Relaxed structures from a DFT study of AlH(CH3)2 adsorbed on Al/Sc-terminated Al3Sc(111)

They can include metastable forms and reference structures, such as a clean host or a free molecule. Learned potentials proposed many of the starting structures, and made any amorphous part.

A slab (Al49C2H7Sc16), relaxed in rev-vdW-DF2 with the first 32 atoms held:
74
Lattice="11.5808 0 0 -5.7904 10.0292 0 0 0 25" pbc="T T F"
Sc 0 0 6
Al 2.895 0 6
Sc 5.79 0 6
Al 8.686 0 6
Al -1.448 2.507 6
Al 1.448 2.507 6
Al 4.343 2.507 6
Al 7.238 2.507 6
Sc -2.895 5.015 6
Al 0 5.015 6
Sc 2.895 5.015 6
Al 5.79 5.015 6
Al -4.343 7.522 6
Al -1.448 7.522 6
Al 1.448 7.522 6
Al 4.343 7.522 6
Al 1.448 0.836 8.364
Al 4.343 0.836 8.364
Al 7.238 0.836 8.364
Al 10.133 0.836 8.364
Sc 0 3.343 8.364
Al 2.895 3.343 8.364
Sc 5.79 3.343 8.364
Al 8.686 3.343 8.364
Al -1.448 5.85 8.364
Al 1.448 5.85 8.364
Al 4.343 5.85 8.364
Al 7.238 5.85 8.364
Sc -2.895 8.358 8.364
Al 0 8.358 8.364
Sc 2.895 8.358 8.364
Al 5.79 8.358 8.364
Sc 2.899 1.683 10.71
Sc 8.682 1.678 10.711
Al 4.359 4.168 10.748
Al -2.894 6.713 10.746
Sc -0.007 6.691 10.718
Al 2.87 6.706 10.74
Al 0.006 1.691 10.781
Al 5.79 1.715 10.771
Al -1.424 4.167 10.758
Al 1.412 4.159 10.763
Al 7.209 4.17 10.758
Sc 5.763 6.693 10.772
Al -4.331 9.195 10.796
Al -1.483 9.183 10.778
Al 1.477 9.18 10.771
Al 4.33 9.209 10.773
Sc 2.9 5.01 13.038
Sc 5.8 0.008 13.053
Sc -2.889 5.025 13.056
Al -4.267 7.578 13.145
Sc 0.019 0.024 13.187
Al 2.932 0.017 13.247
Al 1.453 2.544 13.226
Al 4.372 2.526 13.249
Al -1.432 2.573 13.181
Al 5.799 4.945 13.165
Al 0 4.997 13.24
Al -1.446 7.541 13.243
Al 1.464 7.529 13.212
Al 2.885 10.009 13.182
Al 7.242 2.514 13.262
Al 4.29 7.537 13.34
H 4.543 7.303 15.075
H -0.338 0.928 15.259
Al 6.035 8.169 15.439
C 11.414 0.044 15.914
H 4.701 10.014 16.518
H 0.658 0.35 16.58
H 6.958 6.047 16.601
C 6.947 7.122 16.838
H -3.59 7.456 16.944
H 6.45 7.25 17.814

A slab (Al49C2H7Sc16), relaxed in rev-vdW-DF2 with the first 32 atoms held:
74
Lattice="11.5808 0 0 -5.7904 10.0292 0 0 0 25" pbc="T T F"
Sc 0 0 6
Al 2.895 0 6
Sc 5.79 0 6
Al 8.686 0 6
Al -1.448 2.507 6
Al 1.448 2.507 6
Al 4.343 2.507 6
Al 7.238 2.507 6
Sc -2.895 5.015 6
Al 0 5.015 6
Sc 2.895 5.015 6
Al 5.79 5.015 6
Al -4.343 7.522 6
Al -1.448 7.522 6
Al 1.448 7.522 6
Al 4.343 7.522 6
Al 1.448 0.836 8.364
Al 4.343 0.836 8.364
Al 7.238 0.836 8.364
Al 10.133 0.836 8.364
Sc 0 3.343 8.364
Al 2.895 3.343 8.364
Sc 5.79 3.343 8.364
Al 8.686 3.343 8.364
Al -1.448 5.85 8.364
Al 1.448 5.85 8.364
Al 4.343 5.85 8.364
Al 7.238 5.85 8.364
Sc -2.895 8.358 8.364
Al 0 8.358 8.364
Sc 2.895 8.358 8.364
Al 5.79 8.358 8.364
Sc 2.893 1.674 10.72
Sc 8.682 1.67 10.721
Al 4.361 4.193 10.741
Sc -0.002 6.674 10.704
Sc 5.784 6.705 10.716
Al -4.34 9.183 10.732
Al -0.002 1.702 10.766
Al 5.783 1.701 10.811
Al -1.426 4.159 10.757
Al 1.418 4.159 10.771
Al 7.203 4.181 10.755
Al -2.893 6.73 10.773
Al 2.884 6.732 10.776
Al -1.466 9.186 10.804
Al 1.431 9.191 10.789
Al 4.297 9.179 10.772
Sc -2.888 5.005 13.05
Sc 5.791 10.018 13.049
Sc 2.9 5.015 13.061
Sc 5.756 0.029 13.246
Al -1.408 2.519 13.241
Al 1.442 2.498 13.23
Al 7.323 2.523 13.184
Al 4.322 2.582 13.158
Al 5.801 5.01 13.212
Al -1.466 7.47 13.214
Al 1.476 7.521 13.216
Al -2.959 9.937 13.162
Al 2.921 9.979 13.211
Al 0.002 4.984 13.258
Al -4.325 7.516 13.255
Al 4.326 7.524 13.268
H 4.092 0.778 14.106
Al 5.973 1.913 15.381
H 0.082 9.104 15.371
C 5.905 -0.001 15.989
H 5.832 4.255 16.483
H 1.019 9.905 16.61
H -0.767 9.962 16.648
C 5.817 3.217 16.843
H 4.878 3.058 17.398
H 6.649 3.088 17.555

A slab (Al49C2H7Sc16), relaxed in rev-vdW-DF2 with the first 32 atoms held:
74
Lattice="11.5808 0 0 -5.7904 10.0292 0 0 0 25" pbc="T T F"
Sc 0 0 6
Al 2.895 0 6
Sc 5.79 0 6
Al 8.686 0 6
Al -1.448 2.507 6
Al 1.448 2.507 6
Al 4.343 2.507 6
Al 7.238 2.507 6
Sc -2.895 5.015 6
Al 0 5.015 6
Sc 2.895 5.015 6
Al 5.79 5.015 6
Al -4.343 7.522 6
Al -1.448 7.522 6
Al 1.448 7.522 6
Al 4.343 7.522 6
Al 1.448 0.836 8.364
Al 4.343 0.836 8.364
Al 7.238 0.836 8.364
Al 10.133 0.836 8.364
Sc 0 3.343 8.364
Al 2.895 3.343 8.364
Sc 5.79 3.343 8.364
Al 8.686 3.343 8.364
Al -1.448 5.85 8.364
Al 1.448 5.85 8.364
Al 4.343 5.85 8.364
Al 7.238 5.85 8.364
Sc -2.895 8.358 8.364
Al 0 8.358 8.364
Sc 2.895 8.358 8.364
Al 5.79 8.358 8.364
Sc 2.887 1.673 10.719
Sc 8.677 1.682 10.737
Sc -0.001 6.69 10.725
Sc 5.789 6.682 10.736
Al -0.005 1.706 10.77
Al 5.776 1.702 10.758
Al -1.43 4.174 10.76
Al 1.41 4.163 10.769
Al 4.354 4.161 10.755
Al 7.201 4.162 10.774
Al -2.895 6.717 10.765
Al 2.895 6.721 10.768
Al -4.325 9.182 10.764
Al -1.484 9.176 10.77
Al 1.469 9.185 10.765
Al 4.308 9.178 10.773
Sc -0.003 0.003 13.061
Sc 5.787 0.003 13.051
Sc 2.892 5.015 13.052
Sc 8.679 5.015 13.1
Al -1.397 2.525 13.204
Al 4.354 2.521 13.233
Al 7.207 2.505 13.233
Al 0.007 4.983 13.228
Al 5.766 4.985 13.218
Al -1.466 7.549 13.245
Al -4.311 7.569 13.203
Al -2.898 10.011 13.247
Al 2.885 9.998 13.245
Al 1.438 2.518 13.262
Al 1.463 7.54 13.253
Al 4.317 7.533 13.257
H -2.858 5.05 15.102
Al 7.338 4.241 15.633
H 8.512 1.921 16.13
H 5.891 6.41 16.104
C 7.718 2.538 16.579
H 5.043 4.94 16.644
C 6.033 5.417 16.558
H 6.815 1.912 16.67
H 8.037 2.794 17.605
H 6.405 5.573 17.587

A slab (Al49C2H7Sc16), relaxed in rev-vdW-DF2 with the first 32 atoms held:
74
Lattice="11.5808 0 0 -5.7904 10.0292 0 0 0 25" pbc="T T F"
Sc 0 0 6
Al 2.895 0 6
Sc 5.79 0 6
Al 8.686 0 6
Al -1.448 2.507 6
Al 1.448 2.507 6
Al 4.343 2.507 6
Al 7.238 2.507 6
Sc -2.895 5.015 6
Al 0 5.015 6
Sc 2.895 5.015 6
Al 5.79 5.015 6
Al -4.343 7.522 6
Al -1.448 7.522 6
Al 1.448 7.522 6
Al 4.343 7.522 6
Al 1.448 0.836 8.364
Al 4.343 0.836 8.364
Al 7.238 0.836 8.364
Al 10.133 0.836 8.364
Sc 0 3.343 8.364
Al 2.895 3.343 8.364
Sc 5.79 3.343 8.364
Al 8.686 3.343 8.364
Al -1.448 5.85 8.364
Al 1.448 5.85 8.364
Al 4.343 5.85 8.364
Al 7.238 5.85 8.364
Sc -2.895 8.358 8.364
Al 0 8.358 8.364
Sc 2.895 8.358 8.364
Al 5.79 8.358 8.364
Sc 2.889 1.674 10.723
Sc 8.677 1.672 10.717
Sc 0.001 6.69 10.707
Sc 5.783 6.686 10.715
Al -0.007 1.71 10.776
Al 5.785 1.709 10.774
Al -1.433 4.174 10.781
Al 1.422 4.165 10.758
Al 4.363 4.165 10.767
Al 7.216 4.171 10.781
Al -2.893 6.716 10.79
Al 2.891 6.72 10.768
Al -4.326 9.182 10.768
Al -1.477 9.184 10.759
Al 1.465 9.18 10.765
Al 4.305 9.175 10.771
Sc 11.573 0.002 13.061
Sc 2.882 5.015 13.055
Sc 8.677 5.015 13.141
Sc -0.01 10.025 13.056
Al -1.426 2.512 13.211
Al 4.351 2.523 13.249
Al 7.203 2.501 13.245
Al -0.009 4.998 13.234
Al 5.758 4.982 13.225
Al -1.456 7.527 13.248
Al 1.452 7.537 13.225
Al -4.343 7.556 13.204
Al -2.904 9.994 13.238
Al 2.876 10 13.248
Al 1.422 2.523 13.253
Al 4.313 7.528 13.257
H 8.637 4.963 15.141
Al -1.612 5.854 15.686
H -0.074 3.756 16.178
H -2.948 8.063 16.22
C -0.223 4.764 16.595
H 0.754 5.274 16.603
C -2.107 7.508 16.662
H -1.253 8.2 16.745
H -0.531 4.65 17.65
H -2.392 7.225 17.692

A slab (Al49C2H7Sc16), relaxed in rev-vdW-DF2 with the first 32 atoms held:
74
Lattice="11.5808 0 0 -5.7904 10.0292 0 0 0 25" pbc="T T F"
Sc 0 0 6
Al 2.895 0 6
Sc 5.79 0 6
Al 8.686 0 6
Al -1.448 2.507 6
Al 1.448 2.507 6
Al 4.343 2.507 6
Al 7.238 2.507 6
Sc -2.895 5.015 6
Al 0 5.015 6
Sc 2.895 5.015 6
Al 5.79 5.015 6
Al -4.343 7.522 6
Al -1.448 7.522 6
Al 1.448 7.522 6
Al 4.343 7.522 6
Al 1.448 0.836 8.364
Al 4.343 0.836 8.364
Al 7.238 0.836 8.364
Al 10.133 0.836 8.364
Sc 0 3.343 8.364
Al 2.895 3.343 8.364
Sc 5.79 3.343 8.364
Al 8.686 3.343 8.364
Al -1.448 5.85 8.364
Al 1.448 5.85 8.364
Al 4.343 5.85 8.364
Al 7.238 5.85 8.364
Sc -2.895 8.358 8.364
Al 0 8.358 8.364
Sc 2.895 8.358 8.364
Al 5.79 8.358 8.364
Sc 2.884 1.668 10.711
Sc 8.681 1.679 10.73
Al 4.332 4.159 10.731
Sc 0.003 6.689 10.713
Al -0.006 1.704 10.77
Al 5.774 1.702 10.756
Al -1.43 4.175 10.763
Al 1.403 4.159 10.758
Al 7.23 4.163 10.773
Al -2.894 6.697 10.767
Al 2.895 6.721 10.758
Sc 5.786 6.664 10.786
Al -4.324 9.173 10.767
Al -1.483 9.175 10.764
Al 1.474 9.186 10.764
Al 4.311 9.174 10.775
Sc 5.791 0.01 13.047
Sc 2.876 5.021 13.034
Sc 0.001 0.007 13.065
Al -1.392 2.52 13.217
Al 4.347 2.531 13.172
Al 7.25 2.5 13.177
Sc -2.87 5.022 13.156
Al 0.024 4.98 13.191
Al -4.286 7.588 13.18
Al -1.444 7.582 13.191
Al 4.284 7.561 13.241
Al -2.894 10.025 13.25
Al 2.882 10.013 13.248
Al 1.44 2.514 13.258
Al 5.732 5.032 13.283
Al 1.45 7.548 13.253
H 5.801 5.116 15.035
H -2.117 5.643 15.224
Al 7.13 4.026 15.432
C -2.872 5.169 15.893
H -3.267 6.011 16.486
H 5.491 2.392 16.587
H -2.273 4.528 16.563
C 6.46 2.839 16.853
H 7.172 2.019 17.037
H 6.334 3.396 17.795

A slab (Al49C2H7Sc16), relaxed in rev-vdW-DF2 with the first 32 atoms held:
74
Lattice="11.5808 0 0 -5.7904 10.0292 0 0 0 25" pbc="T T F"
Sc 0 0 6
Al 2.895 0 6
Sc 5.79 0 6
Al 8.686 0 6
Al -1.448 2.507 6
Al 1.448 2.507 6
Al 4.343 2.507 6
Al 7.238 2.507 6
Sc -2.895 5.015 6
Al 0 5.015 6
Sc 2.895 5.015 6
Al 5.79 5.015 6
Al -4.343 7.522 6
Al -1.448 7.522 6
Al 1.448 7.522 6
Al 4.343 7.522 6
Al 1.448 0.836 8.364
Al 4.343 0.836 8.364
Al 7.238 0.836 8.364
Al 10.133 0.836 8.364
Sc 0 3.343 8.364
Al 2.895 3.343 8.364
Sc 5.79 3.343 8.364
Al 8.686 3.343 8.364
Al -1.448 5.85 8.364
Al 1.448 5.85 8.364
Al 4.343 5.85 8.364
Al 7.238 5.85 8.364
Sc -2.895 8.358 8.364
Al 0 8.358 8.364
Sc 2.895 8.358 8.364
Al 5.79 8.358 8.364
Sc 2.885 1.67 10.726
Sc 8.678 1.677 10.715
Sc 0.005 6.69 10.716
Sc 5.787 6.683 10.726
Al -1.437 9.177 10.711
Al -0.007 1.687 10.789
Al 5.782 1.708 10.765
Al -1.415 4.159 10.77
Al 1.418 4.175 10.753
Al 4.362 4.162 10.771
Al 7.206 4.165 10.765
Al -2.887 6.715 10.763
Al 2.895 6.724 10.769
Al -4.32 9.175 10.813
Al 1.487 9.178 10.759
Al 4.345 9.199 10.785
Sc 0.002 10.021 13.039
Sc 2.882 5.016 13.058
Sc 8.682 5.001 13.051
Al -2.803 9.996 13.105
Sc 0.033 0.003 13.222
Al -1.447 2.547 13.221
Al 4.339 2.505 13.248
Al 1.399 2.604 13.171
Al 7.215 7.446 13.22
Al -1.464 7.518 13.216
Al 4.283 7.513 13.189
Al 2.856 9.998 13.193
Al 7.219 2.504 13.27
Al -0.02 5.011 13.255
Al 5.778 4.974 13.262
Al 1.457 7.539 13.255
H 1.716 0.58 14.287
H 10.564 0.299 15.347
Al -4.336 8.997 15.404
C 5.538 9.859 16.003
H -2.094 8.187 16.429
H 4.985 9.084 16.561
H 0.048 0.623 16.709
C -2.99 8.702 16.802
H -2.678 9.666 17.235
H -3.42 8.097 17.616
